Relaxed structures from a DFT study of an O vacancy near the interface of HfO2 on Si(001)

They can include metastable forms and reference structures, such as a clean host or a free molecule. Learned potentials proposed many of the starting structures, and made any amorphous part.

A periodic cell (H4Hf39O89Si104, charge +2), relaxed in HSE06:
236
Lattice="10.8885 0 0 0 10.8885 0 -0.3885 -0.5417 31.6355" pbc="T T T"
O 1.295 9.337 0.154
O 1.192 4.149 0.277
Si 7.608 8.358 0.385
Si 0.143 10.476 0.43
Si 5.327 10.686 0.413
Si 2.387 3.059 0.573
Si 7.423 3.166 0.749
Si 5.811 4.957 0.728
Si 10.865 5.175 0.685
Si 2.358 8.214 0.699
Si 1.219 1.303 1.704
Si 9.298 9.462 1.693
Si 6.511 1.311 1.832
Si 9.292 4.004 1.933
Si 3.961 4.093 1.941
Si 6.675 6.777 1.901
Si 3.904 9.488 1.881
Si 1.127 6.736 1.992
Si 7.991 -0.038 3.11
Si 2.541 0.004 3.187
Si 10.71 2.587 3.162
Si 5.265 8.111 3.23
Si 10.605 8.14 3.207
Si 5.204 2.635 3.28
Si 2.577 5.43 3.287
Si 8.04 5.455 3.294
Si 9.338 1.281 4.544
Si 1.182 3.999 4.54
Si 1.144 9.506 4.52
Si 6.652 9.496 4.531
Si 3.867 1.299 4.636
Si 6.62 4.04 4.565
Si 3.905 6.79 4.632
Si 9.37 6.786 4.659
Si 5.282 -0.06 5.922
Si 10.69 -0.056 5.923
Si 7.994 2.67 5.903
Si 5.267 5.393 5.947
Si 10.75 5.384 5.931
Si 7.978 8.149 5.948
Si 2.508 8.154 5.919
Si 2.519 2.678 5.959
Si 1.156 1.309 7.288
Si 6.636 1.311 7.286
Si 3.902 4.035 7.312
Si 9.361 4.029 7.262
Si 1.2 6.758 7.305
Si 6.631 6.766 7.289
Si 3.901 9.482 7.274
Si 9.35 9.483 7.314
Si 2.542 -0.044 8.62
Si 10.706 2.683 8.64
Si 8.014 5.401 8.615
Si 5.251 8.11 8.631
Si 7.989 -0.043 8.667
Si 5.276 2.666 8.657
Si 2.56 5.405 8.678
Si 10.713 8.112 8.661
Si 3.885 1.299 10
Si 9.361 1.332 10.007
Si 1.18 4.029 10.015
Si 6.662 4.054 9.979
Si 9.363 6.732 10.015
Si 3.937 6.758 10.034
Si 1.211 9.481 9.998
Si 6.605 9.461 9.998
Si 10.748 -0.024 11.338
Si 7.951 8.065 11.34
Si 5.23 -0.074 11.353
Si 2.538 2.663 11.371
Si 8.025 2.722 11.35
Si 5.31 5.379 11.371
Si 10.742 5.396 11.395
Si 2.573 8.131 11.37
Si 6.585 1.369 12.604
Si 9.346 9.466 12.581
Si 3.929 4.014 12.702
Si 1.262 6.748 12.736
Si 1.193 1.316 12.774
Si 9.389 4.047 12.777
Si 6.64 6.711 12.791
Si 3.905 9.46 12.788
Si 7.962 -0.018 13.823
Si 10.702 8.138 13.947
Si 5.259 2.647 14.067
Si 2.678 5.393 14.116
Si 5.247 8.052 14.147
Si 2.554 -0.035 14.154
Si -0.111 2.721 14.162
Si 8.024 5.36 14.177
Si 6.661 9.557 15.229
Si 9.24 1.296 15.251
Si 9.488 6.763 15.407
Si 1.16 9.414 15.396
Si 3.954 1.294 15.536
Si 6.615 3.948 15.488
Si 1.328 4.083 15.539
Si 3.997 6.681 15.67
Si 10.39 -0.25 16.505
Si 8.191 8.362 16.472
Si 2.049 7.63 16.631
Si 7.656 2.242 16.715
Si 0.383 5.897 16.7
Si 5.463 -0.026 16.788
Si 2.965 2.966 16.885
Si 5.277 5.084 17.063
O 9.261 9.526 17.205
O 6.595 1.088 17.287
O 4.099 3.992 17.603
O 7.23 7.733 17.602
H 8.329 2.829 17.899
O 10.614 0.557 17.953
H 2.173 8.12 18.037
O 4.81 9.906 17.999
O 0.045 5.502 18.244
O 2.465 2.366 18.348
O 6.097 5.419 18.434
Hf 5.977 8.358 18.975
Hf 9.216 10.424 19.198
O 7.332 9.817 19.293
Hf 1.01 1.462 19.417
O 4.084 7.54 19.418
O 1.604 10.381 19.48
O 8.249 1.159 19.832
O 5.112 1.69 19.878
O -0.223 2.979 19.865
O 8.78 6.375 19.939
Hf 3.263 9.376 19.917
Hf 10.243 4.988 19.98
Hf 3.838 3.168 20.113
O 9.958 8.917 20.247
Hf 6.945 5.326 20.329
O 8.464 3.96 20.501
O 2.396 4.591 20.48
O 6.658 7.379 20.627
O 5.158 9.678 20.633
Hf 6.454 0.491 20.689
O 10.519 0.507 20.801
O 4.904 4.882 20.782
O 1.91 8.03 20.909
O 2.235 1.992 20.965
Hf 3.313 6.454 21.012
Hf 9.162 2.206 21.328
Hf 8.528 7.877 21.335
Hf 0.69 9.715 21.488
O 0.462 5.54 21.581
O 2.751 10.276 21.683
O 7.573 9.851 21.869
O 7.263 1.931 22.02
O 4.01 2.965 22.24
O 4.444 7.55 22.201
Hf 1.668 3.833 22.332
O 6.82 5.185 22.389
O 9.101 6.289 22.526
O 5.296 0.403 22.606
O -0.248 2.922 22.582
Hf 3.323 0.96 22.749
O 10.116 8.639 22.723
Hf 5.654 8.997 22.773
O 3.067 5.428 22.892
Hf 5.066 4.54 23.166
Hf 0.088 6.729 23.204
O 7.431 7.977 23.305
O 0.776 -0.372 23.394
O 9.086 0.845 23.437
O 1.97 2.207 23.608
Hf 8.558 9.797 23.799
Hf 6.82 1.513 23.99
Hf 0.139 1.489 24.106
O 0.9 5.011 24.096
Hf 7.772 5.97 24.096
O 6.193 3.335 24.213
O 1.638 7.719 24.225
O 3.241 -0.217 24.44
O 6.7 10.372 24.424
O 5.686 6.019 24.542
O 4.932 8.637 24.702
O 9.929 6.62 24.918
Hf 2.676 5.965 24.962
O 3.699 4.207 25.103
O 8.566 4.423 25.253
Hf 1.6 9.604 25.256
O 5.066 1.438 25.459
O 0.246 2.854 25.559
O 8.873 9.605 25.724
O 0.733 0.442 25.813
O 7.918 1.498 25.787
Hf 4.751 10.354 25.843
Hf 10.531 4.779 25.852
O 7.64 7.059 25.865
Hf 5.664 7.323 26.128
Hf 4.315 2.966 26.509
O 1.441 5.694 26.538
O 3.655 6.879 26.473
Hf 9.401 7.766 26.648
O 0.331 8.699 26.683
O 3.049 9.558 26.738
Hf 7.79 3.267 26.876
O 5.927 4.12 26.895
O 6.177 9.231 27.004
Hf 7.989 -0.125 27.346
Hf 0.465 1.826 27.405
O 2.462 2.715 27.405
O 9.781 3.388 27.378
O 9.908 5.987 27.548
O 4.494 0.391 27.887
O 9.808 0.495 27.878
O 7.121 1.693 28.08
Hf 2.358 6.683 28.146
O 6.098 6.737 28.105
O 8.902 8.91 28.241
O 1.421 0.234 28.561
O 7.819 4.329 28.739
O 3.676 5.266 28.652
Hf -0.08 9.744 28.749
O 4.726 2.943 28.787
Hf 3.12 9.958 28.769
Hf 5.845 4.878 28.893
O 1.626 8.495 28.96
O 0.504 2.988 29.134
Hf 10.073 4.625 29.077
O 6.893 -0.474 29.169
Hf 2.467 3.639 29.229
O 1.201 5.384 29.187
O 4.305 8.402 29.163
Hf 6.299 8.464 29.223
Hf 5.63 1.165 29.306
O 7.44 7.336 30.484
O 10.206 10.272 30.543
O 4.412 -0.079 30.597
O 2.761 2.414 30.769
O 5.352 4.843 30.796
H 7.223 2.288 30.893
O 9.773 5.124 30.95
H 2.618 7.002 31.17
O 6.039 8.982 31.536

A periodic cell (H4Hf39O89Si104, charge +1, net moment 1 μB), relaxed in HSE06:
236
Lattice="10.8885 0 0 0 10.8885 0 -0.3885 -0.5417 31.6355" pbc="T T T"
O 1.355 9.379 0.165
O 1.215 4.172 0.288
Si 7.649 8.393 0.405
Si 0.173 10.491 0.419
Si 5.385 10.726 0.448
Si 2.404 3.076 0.582
Si 5.847 4.975 0.74
Si -0.009 5.195 0.671
Si 2.406 8.245 0.707
Si 7.465 3.191 0.769
Si 1.238 1.325 1.708
Si 9.341 9.489 1.71
Si 6.557 1.347 1.868
Si 3.991 4.114 1.942
Si 6.706 6.805 1.908
Si 3.946 9.521 1.894
Si 9.324 4.037 1.952
Si 1.152 6.765 1.976
Si 8.039 -0.003 3.128
Si 2.573 0.036 3.192
Si 10.744 2.619 3.173
Si 5.302 8.143 3.24
Si 10.647 8.168 3.214
Si 5.238 2.673 3.298
Si 2.607 5.464 3.278
Si 8.071 5.491 3.306
Si 1.217 4.037 4.541
Si 1.18 9.54 4.528
Si 6.69 9.532 4.537
Si 3.896 1.336 4.644
Si 9.376 1.318 4.561
Si 6.652 4.081 4.58
Si 3.934 6.824 4.632
Si 9.404 6.823 4.667
Si 5.319 -0.022 5.926
Si 10.729 -0.018 5.933
Si 8.029 2.711 5.914
Si 10.787 5.422 5.936
Si 2.545 8.192 5.926
Si 2.553 2.722 5.964
Si 5.298 5.438 5.955
Si 8.015 8.191 5.954
Si 1.19 1.355 7.294
Si 6.67 1.352 7.293
Si 3.935 4.08 7.318
Si 9.397 4.073 7.27
Si 1.234 6.798 7.311
Si 6.662 6.817 7.293
Si 3.939 9.524 7.278
Si 9.382 9.526 7.321
Si 2.586 0.009 8.619
Si 10.741 2.727 8.65
Si 8.048 5.453 8.613
Si 5.287 8.16 8.643
Si 8.024 0.001 8.676
Si 5.311 2.713 8.659
Si 2.595 5.451 8.687
Si 10.747 8.158 8.663
Si 3.922 1.355 10.008
Si 9.393 1.379 10.017
Si 1.22 4.071 10.024
Si 6.696 4.108 9.975
Si 3.973 6.806 10.043
Si 9.393 6.78 10.017
Si 1.249 9.536 9.984
Si 6.635 9.518 10.013
Si -0.088 0.031 11.334
Si 7.981 8.115 11.344
Si 5.267 -0.003 11.371
Si 2.584 2.717 11.392
Si 8.05 2.779 11.35
Si -0.115 5.44 11.39
Si 5.345 5.42 11.376
Si 2.607 8.197 11.359
Si 6.601 1.464 12.632
Si 9.389 9.525 12.559
Si 3.977 4.066 12.736
Si 1.294 6.806 12.706
Si 1.243 1.365 12.789
Si 9.424 4.087 12.774
Si 6.671 6.752 12.792
Si 3.926 9.532 12.785
Si 8.025 0.074 13.781
Si -0.154 8.182 13.916
Si 2.709 5.482 14.098
Si 5.268 8.116 14.114
Si 2.599 0.029 14.194
Si 5.279 2.711 14.16
Si -0.063 2.775 14.164
Si 8.059 5.391 14.174
Si 6.713 9.629 15.124
Si 9.292 1.348 15.257
Si 9.526 6.8 15.369
Si 1.177 9.447 15.369
Si 1.378 4.166 15.512
Si 6.668 4.037 15.567
Si 3.969 1.341 15.651
Si 4.007 6.784 15.655
Si 8.165 8.373 16.373
Si 10.39 -0.268 16.48
Si 2.049 7.697 16.648
Si 7.718 2.272 16.741
Si 0.399 5.944 16.697
Si 5.572 -0.03 16.753
Si 2.984 3.107 16.936
Si 5.297 5.261 17.082
O 9.244 9.501 17.149
O 6.7 1.071 17.289
O 7.092 7.71 17.358
O 4.183 4.103 17.561
H 8.399 2.812 17.943
O 5.066 9.813 17.946
O 10.645 0.436 17.957
H 2.106 8.229 18.059
O 0.017 5.516 18.215
O 2.368 2.769 18.421
O 5.949 5.751 18.518
O 2.392 0.113 18.575
Hf 5.999 8.079 18.979
Hf 9.319 10.219 19.204
Hf 1.093 1.413 19.316
O 3.945 7.633 19.466
O 7.686 9.127 19.458
Hf 3.412 9.683 19.532
O 10.558 2.875 19.736
O 8.206 0.86 19.857
O 5.098 1.752 19.871
Hf 10.119 4.879 19.892
O 8.651 6.287 19.9
Hf 3.775 3.217 20.165
O 10.103 8.745 20.275
O 8.38 3.817 20.466
Hf 6.897 5.239 20.458
O 5.249 9.68 20.532
O -0.21 0.339 20.643
O 2.387 4.688 20.559
Hf 6.367 0.528 20.764
O 6.526 7.241 20.784
O 4.887 4.845 20.866
O 2.158 2.047 20.956
Hf 3.198 6.577 21.09
Hf 9.199 2.074 21.23
Hf 8.419 7.934 21.234
O 2.669 10.312 21.338
Hf 0.739 9.488 21.545
O 0.212 5.21 21.578
O 1.451 7.565 21.654
O 7.48 9.86 21.914
O 7.289 1.893 22.045
O 3.962 2.894 22.266
Hf 1.604 3.8 22.328
O 4.304 7.655 22.274
O -0.274 2.75 22.525
O 6.835 5.04 22.467
O 9.046 6.346 22.463
O 5.2 0.389 22.576
Hf 3.184 0.877 22.699
O 10.017 8.675 22.795
Hf 5.603 9.01 22.794
O 3.054 5.411 22.928
Hf 0.072 6.689 23.049
Hf 5.006 4.48 23.206
O 0.954 -0.378 23.341
O 7.352 7.964 23.311
O 9.124 0.713 23.398
O 1.946 2.172 23.62
Hf 8.507 9.722 23.798
Hf 6.791 1.484 24.008
Hf 0.121 1.405 24.086
O 0.852 4.989 24.056
Hf 7.778 5.989 24.072
O 6.101 3.261 24.284
O 3.287 -0.322 24.385
O 1.577 7.673 24.362
O 5.676 5.975 24.541
O 6.602 10.364 24.453
O 4.928 8.563 24.748
O 9.9 6.607 24.871
Hf 2.618 5.954 24.952
O 3.663 4.179 25.098
O 8.523 4.401 25.225
Hf 1.622 9.545 25.257
O 5.04 1.386 25.502
O 0.19 2.807 25.517
O 7.929 1.485 25.745
O 8.832 9.583 25.733
O 0.721 0.383 25.801
Hf 10.488 4.753 25.796
Hf 4.775 10.301 25.846
O 7.617 7.029 25.878
Hf 5.638 7.252 26.135
Hf 4.297 2.946 26.484
O 1.396 5.608 26.534
O 3.62 6.815 26.496
Hf 9.393 7.731 26.616
O 0.312 8.685 26.721
O 3.054 9.508 26.741
Hf 7.756 3.254 26.841
O 5.893 4.123 26.895
O 6.182 9.193 27.03
Hf 7.98 -0.153 27.334
O 9.748 3.357 27.349
Hf 0.443 1.796 27.368
O 2.44 2.678 27.386
O 9.88 5.954 27.525
O 4.482 0.346 27.904
O 9.798 0.462 27.869
O 7.092 1.675 28.028
Hf 2.283 6.614 28.123
O 6.07 6.714 28.137
O 8.879 8.873 28.234
O 1.412 0.195 28.547
O 7.794 4.302 28.726
O 3.629 5.245 28.69
Hf -0.086 9.707 28.719
O 4.699 2.924 28.783
Hf 3.113 9.914 28.752
Hf 5.813 4.854 28.89
Hf 10.029 4.583 29.047
O 1.638 8.439 28.957
O 0.468 2.941 29.112
O 6.916 -0.466 29.175
Hf 2.431 3.596 29.213
O 1.151 5.332 29.188
Hf 6.354 8.463 29.213
Hf 5.617 1.147 29.288
O 4.378 8.476 29.261
O 7.488 7.364 30.513
O 10.216 10.241 30.534
O 4.471 -0.005 30.666
O 2.75 2.405 30.772
O 5.378 4.839 30.807
H 7.279 2.308 30.923
O 9.764 5.095 30.934
H 2.665 7.028 31.183
O 6.102 9.029 31.588

A periodic cell (H4Hf39O89Si104, charge +1, net moment 1 μB), relaxed in HSE06:
236
Lattice="10.8885 0 0 0 10.8885 0 -0.3885 -0.5417 31.6355" pbc="T T T"
O 1.325 9.35 0.178
O 1.192 4.141 0.289
Si 7.63 8.379 0.393
Si 0.161 10.483 0.415
Si 5.353 10.701 0.436
Si 2.404 3.069 0.561
Si 5.828 4.966 0.74
Si 10.873 5.183 0.666
Si 2.382 8.221 0.711
Si 7.44 3.176 0.762
Si 1.233 1.312 1.695
Si 9.32 9.477 1.697
Si 6.528 1.327 1.852
Si 9.304 4.023 1.936
Si 3.972 4.103 1.941
Si 6.691 6.793 1.904
Si 3.923 9.5 1.894
Si 1.135 6.742 1.984
Si 8.01 -0.024 3.116
Si 2.549 0.016 3.188
Si 10.725 2.6 3.156
Si 5.28 8.122 3.236
Si 10.619 8.15 3.205
Si 5.213 2.651 3.288
Si 2.586 5.44 3.283
Si 8.05 5.47 3.298
Si 9.351 1.299 4.545
Si 1.191 4.012 4.537
Si 1.153 9.518 4.521
Si 6.665 9.512 4.532
Si 3.873 1.313 4.637
Si 6.627 4.058 4.571
Si 3.911 6.802 4.63
Si 9.379 6.802 4.66
Si 5.29 -0.046 5.921
Si 10.697 -0.042 5.923
Si 8.002 2.685 5.905
Si 10.757 5.397 5.929
Si 2.515 8.166 5.92
Si 7.985 8.165 5.948
Si 2.524 2.692 5.959
Si 5.27 5.41 5.951
Si 1.16 1.325 7.288
Si 6.64 1.328 7.286
Si 9.366 4.047 7.263
Si 3.903 4.052 7.312
Si 1.203 6.771 7.305
Si 6.632 6.789 7.287
Si 3.907 9.497 7.271
Si 9.351 9.5 7.315
Si 2.548 -0.029 8.616
Si 10.71 2.698 8.64
Si 8.014 5.423 8.608
Si 5.252 8.131 8.635
Si 7.99 -0.028 8.669
Si 5.277 2.683 8.654
Si 2.558 5.418 8.681
Si 10.711 8.126 8.658
Si 3.884 1.319 9.998
Si 9.362 1.348 10.006
Si 1.179 4.041 10.023
Si 6.659 4.079 9.971
Si 9.355 6.75 10.014
Si 3.935 6.775 10.031
Si 1.212 9.495 9.986
Si 6.599 9.487 10.006
Si -0.133 -0.009 11.329
Si 8.021 2.749 11.336
Si 7.943 8.084 11.341
Si 5.225 -0.039 11.363
Si 2.54 2.674 11.38
Si 5.304 5.396 11.368
Si 10.725 5.405 11.393
Si 2.564 8.144 11.361
Si 6.579 1.424 12.606
Si 9.348 9.489 12.568
Si 3.931 4.031 12.709
Si 1.247 6.757 12.72
Si 1.192 1.325 12.78
Si 9.373 4.056 12.783
Si 6.627 6.728 12.79
Si 3.885 9.486 12.774
Si 7.979 0.039 13.787
Si 10.69 8.144 13.93
Si 5.272 2.698 14.105
Si 2.646 5.395 14.101
Si 5.222 8.084 14.121
Si 2.543 -0.028 14.171
Si -0.121 2.724 14.163
Si 8.004 5.37 14.182
Si 6.676 9.594 15.142
Si 9.235 1.313 15.274
Si 9.481 6.763 15.387
Si 1.121 9.414 15.396
Si 3.964 1.312 15.536
Si 1.314 4.073 15.542
Si 6.603 4.019 15.572
Si 3.934 6.723 15.617
Si 8.132 8.349 16.396
Si 10.333 10.6 16.523
Si 1.987 7.615 16.622
Si 5.537 0 16.727
Si 0.339 5.867 16.711
Si 7.677 2.284 16.751
Si 2.955 2.96 16.906
Si 5.172 5.209 17.071
O 9.191 9.487 17.186
O 6.629 1.108 17.307
O 7.009 7.665 17.315
O 4.049 4.049 17.547
H 8.372 2.822 17.946
O 10.605 0.431 17.988
H 2.163 8.067 18.022
O 4.95 9.951 17.968
O -0.029 5.444 18.23
O 2.507 2.308 18.363
O 5.784 5.739 18.505
Hf 6.01 7.985 18.998
Hf 9.244 10.221 19.274
Hf 1.01 1.382 19.42
O 7.713 8.989 19.415
O 3.917 7.843 19.548
O 1.667 10.287 19.503
Hf 3.628 9.837 19.671
O 10.619 2.845 19.787
O 8.118 0.876 19.893
O 8.576 6.145 19.889
O 5.835 2.801 20.049
Hf 10.12 4.857 19.961
Hf 3.849 3.202 20.229
O 10.094 8.76 20.32
Hf 6.833 4.969 20.433
O 2.45 4.612 20.517
O 8.478 3.743 20.573
O 5.439 9.812 20.575
O 6.512 7.112 20.708
O 10.521 0.39 20.751
Hf 6.299 0.877 20.806
O 2.159 1.954 21.007
O 4.813 5.023 21.007
Hf 3.318 6.603 21.162
Hf 8.365 7.858 21.187
Hf 9.237 2.008 21.363
Hf 0.839 9.593 21.485
O 0.32 5.284 21.562
O 1.524 7.661 21.569
O 2.947 10.101 21.582
O 7.56 9.913 21.899
O 7.352 1.927 22.197
O 3.97 2.933 22.265
Hf 1.653 3.835 22.341
O 4.43 7.694 22.29
O 9.133 6.382 22.439
O 6.898 4.963 22.466
O 5.23 0.507 22.636
O -0.218 2.826 22.552
Hf 3.183 0.869 22.751
Hf 5.675 9.144 22.79
O 3.05 5.473 22.942
O 10.184 8.758 22.854
Hf 0.157 6.781 23.016
O 1.099 -0.226 23.245
Hf 5.022 4.546 23.229
O 7.402 7.978 23.231
O 9.254 0.743 23.378
O 2.015 2.258 23.671
Hf 8.601 9.759 23.728
Hf 7.843 6.014 24.033
Hf 0.198 1.476 24.103
Hf 6.779 1.508 24.115
O 0.883 5.049 24.064
O 1.642 7.739 24.345
O 5.991 3.264 24.37
O 6.662 10.374 24.431
O 3.326 -0.261 24.48
O 5.749 6.005 24.515
O 9.949 6.655 24.848
O 4.981 8.598 24.761
Hf 2.629 6.012 24.977
O 3.68 4.261 25.095
O 8.557 4.431 25.23
Hf 1.672 9.582 25.284
O 0.252 2.865 25.545
O 5.125 1.36 25.606
O 8.86 9.623 25.705
O 0.747 0.412 25.789
O 7.996 1.526 25.761
Hf 10.528 4.811 25.789
O 7.67 7.067 25.831
Hf 4.791 10.289 25.913
Hf 5.698 7.268 26.116
Hf 4.382 3.013 26.434
O 3.677 6.851 26.498
O 1.428 5.685 26.561
Hf 9.433 7.782 26.582
O 0.355 8.729 26.721
O 3.063 9.514 26.788
Hf 7.822 3.291 26.88
O 5.961 4.175 26.908
O 6.227 9.192 27.054
Hf 8.034 -0.139 27.334
Hf 0.501 1.836 27.373
O 2.523 2.707 27.361
O 9.804 3.405 27.366
O 9.908 6.003 27.518
O 9.842 0.508 27.866
O 4.521 0.314 27.954
O 7.128 1.688 28.034
Hf 2.376 6.68 28.149
O 6.137 6.728 28.12
O 8.929 8.917 28.213
O 1.451 0.23 28.551
O 3.703 5.274 28.676
Hf -0.052 9.737 28.712
O 4.757 2.939 28.773
O 7.844 4.319 28.75
Hf 3.136 9.944 28.827
Hf 5.873 4.881 28.903
Hf 10.12 4.641 29.04
O 1.648 8.477 28.994
O 0.55 2.988 29.095
O 6.945 -0.461 29.19
Hf 2.52 3.624 29.186
O 1.232 5.376 29.193
O 4.351 8.407 29.215
Hf 6.34 8.472 29.201
Hf 5.665 1.158 29.294
O 7.473 7.359 30.499
O 10.231 10.256 30.53
O 4.433 -0.057 30.637
O 2.779 2.43 30.763
O 5.373 4.842 30.811
H 7.252 2.296 30.913
O 9.793 5.119 30.926
H 2.646 7.006 31.189
O 6.072 9.007 31.577

A periodic cell (H4Hf39O89Si104), relaxed in HSE06:
236
Lattice="10.8885 0 0 0 10.8885 0 -0.3885 -0.5417 31.6355" pbc="T T T"
O 1.346 9.357 0.185
O 1.19 4.141 0.309
Si 7.645 8.397 0.403
Si 0.174 10.483 0.403
Si 5.383 10.729 0.452
Si 2.41 3.077 0.561
Si 5.841 4.975 0.74
Si 10.874 5.192 0.661
Si 2.404 8.23 0.715
Si 7.455 3.187 0.775
Si 1.239 1.318 1.691
Si 9.338 9.488 1.705
Si 6.547 1.345 1.877
Si 9.312 4.04 1.947
Si 3.983 4.11 1.94
Si 6.7 6.804 1.906
Si 3.94 9.517 1.895
Si 1.145 6.752 1.981
Si 8.027 -0.014 3.127
Si 2.556 0.025 3.188
Si 10.734 2.61 3.157
Si 5.288 8.133 3.24
Si 10.633 8.158 3.21
Si 5.221 2.667 3.3
Si 2.593 5.448 3.282
Si 8.054 5.483 3.307
Si 1.198 4.021 4.539
Si 1.162 9.529 4.527
Si 6.673 9.522 4.537
Si 3.877 1.324 4.641
Si 9.363 1.312 4.553
Si 6.632 4.073 4.582
Si 3.916 6.813 4.631
Si 9.386 6.814 4.666
Si 5.295 -0.036 5.924
Si 10.705 -0.032 5.931
Si 8.008 2.696 5.911
Si 10.762 5.405 5.932
Si 2.521 8.175 5.925
Si 2.528 2.703 5.964
Si 5.272 5.424 5.958
Si 7.991 8.176 5.955
Si 1.165 1.337 7.295
Si 6.643 1.339 7.291
Si 3.905 4.063 7.318
Si 9.37 4.058 7.269
Si 1.205 6.781 7.309
Si 6.635 6.802 7.295
Si 3.912 9.508 7.276
Si 9.354 9.512 7.321
Si 2.551 -0.019 8.621
Si 10.711 2.707 8.648
Si 8.015 5.434 8.613
Si 5.253 8.142 8.644
Si 7.99 -0.017 8.676
Si 5.278 2.693 8.659
Si 2.558 5.427 8.687
Si 10.712 8.135 8.663
Si 3.885 1.329 10.003
Si 9.361 1.359 10.014
Si 1.179 4.051 10.03
Si 6.658 4.09 9.975
Si 3.933 6.786 10.038
Si 9.354 6.761 10.02
Si 1.211 9.506 9.989
Si 6.598 9.499 10.016
Si -0.135 -0.001 11.334
Si 8.016 2.759 11.342
Si 7.941 8.095 11.35
Si 5.222 -0.029 11.373
Si 2.54 2.681 11.386
Si 5.302 5.406 11.373
Si 10.721 5.415 11.399
Si 2.558 8.155 11.367
Si 6.576 1.435 12.615
Si 9.346 9.499 12.577
Si 3.93 4.039 12.714
Si 1.238 6.77 12.726
Si 1.19 1.331 12.786
Si 9.366 4.067 12.787
Si 6.622 6.74 12.797
Si 3.877 9.495 12.782
Si 7.975 0.048 13.796
Si 10.681 8.152 13.946
Si 5.265 2.706 14.116
Si 2.64 5.408 14.097
Si 5.214 8.094 14.129
Si 2.535 -0.024 14.184
Si -0.127 2.731 14.161
Si 7.996 5.382 14.188
Si 6.664 9.608 15.148
Si 9.235 1.322 15.279
Si 9.46 6.778 15.403
Si 1.11 9.421 15.414
Si 3.955 1.319 15.546
Si 1.305 4.087 15.526
Si 6.594 4.036 15.578
Si 3.922 6.729 15.62
Si 8.099 8.358 16.42
Si 10.315 10.603 16.542
Si 1.978 7.617 16.635
Si 5.536 0.014 16.741
Si 0.326 5.87 16.709
Si 7.679 2.305 16.752
Si 2.927 2.968 16.898
Si 5.155 5.219 17.08
O 9.166 9.497 17.187
O 6.631 1.13 17.293
O 6.96 7.684 17.32
O 4.037 4.044 17.523
H 8.377 2.844 17.944
O 10.585 0.431 17.999
H 2.173 8.048 18.037
O 4.973 9.963 17.977
O -0.035 5.427 18.217
O 2.444 2.324 18.333
O 5.752 5.75 18.511
Hf 5.98 8.009 19.04
Hf 9.217 10.236 19.295
Hf 0.995 1.393 19.44
O 7.719 8.974 19.413
O 1.668 10.31 19.514
O 3.918 7.892 19.57
Hf 3.653 9.971 19.714
O 10.572 2.835 19.764
O 8.076 0.884 19.891
O 8.568 6.137 19.859
O 5.897 2.905 20.033
Hf 10.103 4.848 19.957
Hf 3.893 3.136 20.218
O 10.105 8.752 20.291
Hf 6.818 4.954 20.439
O 2.468 4.567 20.506
O 8.478 3.754 20.607
O 5.475 9.768 20.609
O 6.518 7.114 20.733
O 10.493 0.382 20.761
Hf 6.221 0.906 20.797
O 2.08 1.989 21.044
O 4.813 5.036 21.032
Hf 3.333 6.605 21.137
Hf 8.386 7.847 21.18
Hf 9.201 2.002 21.366
O 0.325 5.266 21.541
Hf 0.834 9.569 21.471
O 1.512 7.637 21.564
O 2.923 10.064 21.61
O 7.614 9.866 21.893
O 7.318 1.944 22.196
O 4.008 2.912 22.26
Hf 1.655 3.812 22.298
O 4.424 7.676 22.306
O 9.13 6.34 22.421
O -0.23 2.813 22.548
O 6.895 4.936 22.483
O 5.266 0.471 22.67
Hf 3.228 0.882 22.674
O 10.161 8.712 22.819
Hf 5.704 9.11 22.762
O 3.043 5.458 22.93
Hf 0.154 6.755 22.994
Hf 5.013 4.535 23.22
O 7.414 7.95 23.248
O 1.045 -0.29 23.271
O 9.231 0.751 23.387
O 2.032 2.227 23.648
Hf 8.617 9.749 23.718
Hf 7.838 5.999 24.022
Hf 0.214 1.463 24.076
Hf 6.778 1.487 24.101
O 0.874 5.037 24.055
O 1.629 7.724 24.335
O 5.958 3.239 24.403
O 6.691 10.35 24.434
O 3.323 -0.276 24.454
O 5.743 5.985 24.518
O 9.939 6.639 24.836
O 4.992 8.576 24.751
Hf 2.619 6.002 24.947
O 3.663 4.25 25.077
O 8.553 4.408 25.221
Hf 1.673 9.586 25.233
O 0.255 2.849 25.531
O 5.135 1.326 25.601
O 8.875 9.602 25.703
O 0.752 0.403 25.787
O 7.992 1.508 25.768
Hf 10.523 4.791 25.767
O 7.666 7.034 25.845
Hf 4.789 10.265 25.878
Hf 5.694 7.248 26.107
Hf 4.396 3.001 26.383
O 1.42 5.656 26.542
O 3.668 6.83 26.488
Hf 9.433 7.764 26.567
O 0.358 8.713 26.721
O 3.067 9.493 26.768
Hf 7.818 3.278 26.867
O 5.955 4.167 26.907
O 6.233 9.18 27.047
Hf 8.031 -0.144 27.31
O 2.533 2.69 27.339
Hf 0.504 1.819 27.351
O 9.8 3.381 27.357
O 9.914 5.982 27.511
O 4.521 0.305 27.942
O 9.844 0.487 27.856
O 7.133 1.688 28.035
Hf 2.344 6.648 28.114
O 6.124 6.719 28.125
O 8.923 8.894 28.209
O 1.454 0.211 28.546
O 7.841 4.315 28.744
O 3.692 5.273 28.679
Hf -0.051 9.716 28.683
O 4.752 2.935 28.781
Hf 3.138 9.919 28.778
Hf 5.865 4.87 28.893
Hf 10.115 4.617 29.024
O 1.662 8.447 28.98
O 0.555 2.968 29.083
O 6.959 -0.46 29.179
Hf 2.528 3.605 29.16
O 1.223 5.35 29.184
Hf 6.376 8.472 29.179
Hf 5.658 1.148 29.276
O 4.402 8.459 29.264
O 7.49 7.375 30.515
O 10.24 10.232 30.518
O 4.478 -0.004 30.675
O 2.775 2.439 30.764
O 5.385 4.845 30.814
H 7.285 2.3 30.936
O 9.795 5.107 30.918
H 2.668 7.009 31.198
O 6.106 9.037 31.62
